Relaxed structures from a DFT study of Cl at the coincidence interface of Mo(110) with TiN(001)

They can include metastable forms and reference structures, such as a clean host or a free molecule. Learned potentials proposed many of the starting structures, and made any amorphous part.

A slab (ClMo70N40Ti40), relaxed in r2SCAN with the first 32 atoms held:
151
Lattice="8.1857 0 0 1.819 10.29 0 0 0 33.25" pbc="T T F"
N 4.089 0.005 12.863
N 6.086 2.062 12.922
N 3.911 8.238 12.922
N 8.182 0.005 13.041
Ti 6.168 0.064 13.035
Ti 4.034 2.011 12.991
Ti 6.02 4.098 13.034
Ti 3.977 6.202 13.034
Ti 5.963 8.289 12.991
Ti 3.829 10.236 13.035
N 2.019 2.01 13.082
Ti 8.172 2.113 13.133
N 4.009 4.092 13.115
N 8.086 4.113 13.121
Ti 1.993 4.152 13.093
Ti 8.005 6.148 13.093
N 1.911 6.187 13.121
N 5.988 6.208 13.115
Ti 1.825 8.187 13.133
N 7.979 8.29 13.082
Mo 4.084 3.924 15.32
Mo 5.913 6.376 15.32
Mo 2.296 1.404 15.428
Mo 7.701 8.896 15.428
Mo 7.676 1.217 15.636
Mo 5.024 1.285 15.592
Mo 6.889 3.854 15.612
Mo 3.108 6.446 15.612
Mo 4.973 9.015 15.592
Mo 2.321 9.083 15.636
Mo 1.295 3.851 15.683
Mo 8.702 6.449 15.683
N 2.042 0.005 6.498
N 6.136 0.005 6.498
N 4.043 2.067 6.505
N 8.138 2.067 6.509
N 1.952 4.123 6.532
N 6.045 4.124 6.524
N 3.952 6.176 6.524
N 8.045 6.177 6.532
N 1.859 8.233 6.509
N 5.954 8.233 6.505
Ti 4.089 0.005 6.669
Ti 8.182 0.005 6.69
Ti 1.997 2.068 6.703
Ti 6.091 2.07 6.685
Ti 3.998 4.125 6.712
Ti 8.091 4.125 6.714
Ti 1.906 6.175 6.714
Ti 5.999 6.176 6.712
Ti 3.906 8.23 6.685
Ti 8 8.232 6.703
Ti 2.038 0.005 8.713
N 4.089 0.005 8.677
Ti 6.14 0.005 8.713
N 8.182 0.005 8.716
N 1.997 2.065 8.735
Ti 4.042 2.066 8.722
N 6.092 2.065 8.701
Ti 8.14 2.064 8.722
Ti 1.952 4.121 8.746
Ti 6.044 4.125 8.739
N 8.092 4.122 8.747
N 1.906 6.178 8.747
Ti 3.953 6.175 8.739
Ti 8.045 6.179 8.746
Ti 1.857 8.236 8.722
N 3.905 8.235 8.701
Ti 5.956 8.234 8.722
N 8.001 8.235 8.735
N 3.998 4.122 8.751
N 6 6.178 8.752
Ti 4.089 0.005 10.831
Ti 6.102 2.06 10.843
Ti 3.895 8.24 10.843
N 2.038 0.005 10.872
N 6.14 0.005 10.872
Ti 8.182 0.005 10.861
Ti 1.989 2.057 10.879
N 4.042 2.064 10.872
N 8.141 2.062 10.904
N 1.951 4.12 10.932
Ti 3.995 4.117 10.908
N 6.047 4.125 10.903
Ti 8.098 4.114 10.885
Ti 1.899 6.186 10.885
N 3.951 6.176 10.903
Ti 6.003 6.183 10.909
N 8.047 6.18 10.932
N 1.856 8.238 10.904
N 5.956 8.236 10.872
Ti 8.008 8.243 10.88
Mo 4.088 0.003 17.674
Mo 3.175 2.602 17.725
Mo 5.879 2.58 17.713
Mo 4.996 5.149 17.711
Mo 4.115 7.718 17.712
Mo 6.819 7.696 17.73
Mo 1.364 0.043 17.779
Mo 0.459 2.551 17.789
Mo 2.3 5.143 17.768
Mo 7.693 5.157 17.769
Mo 9.535 7.747 17.788
Mo 8.63 10.252 17.775
Mo 2.291 1.282 19.97
Mo 4.995 1.291 19.969
Mo 7.707 1.293 19.983
Mo 1.355 3.859 19.975
Mo 4.094 3.861 19.97
Mo 6.813 3.869 19.965
Mo 3.18 6.436 19.974
Mo 5.893 6.443 19.973
Mo 8.646 6.437 19.983
Mo 2.287 9.007 19.988
Mo 4.999 9.007 19.98
Mo 7.705 9.012 19.976
Mo 1.341 0.008 22.203
Mo 0.458 2.571 22.188
Mo 3.17 2.573 22.2
Mo 5.888 2.56 22.2
Mo 7.719 5.142 22.198
Mo 2.287 5.161 22.207
Mo 4.994 5.156 22.198
Mo 4.098 7.734 22.235
Mo 6.824 7.713 22.198
Mo 9.542 7.723 22.215
Mo 5.89 10.279 22.228
Mo 8.632 10.285 22.208
Mo 4.996 1.312 24.427
Mo 7.698 1.309 24.421
Mo 1.373 3.853 24.432
Mo 4.101 3.855 24.444
Mo 6.835 3.89 24.385
Mo 8.653 6.438 24.413
Mo 5.889 6.451 24.442
Mo 4.99 9.003 24.409
Mo 7.702 9.023 24.45
Mo 2.289 1.272 24.459
Mo 3.182 6.433 24.471
Mo 2.278 9.003 24.46
Mo 2.246 5.043 26.517
Mo 5.002 5.09 26.515
Mo 7.699 5.162 26.543
Mo 1.116 0.112 26.593
Mo 0.455 2.519 26.555
Mo 3.147 2.543 26.564
Mo 5.898 2.65 26.56
Mo 7.009 7.566 26.597
Mo 9.408 7.743 26.581
Mo 8.677 10.267 26.587
Cl 4.805 1.101 28.126
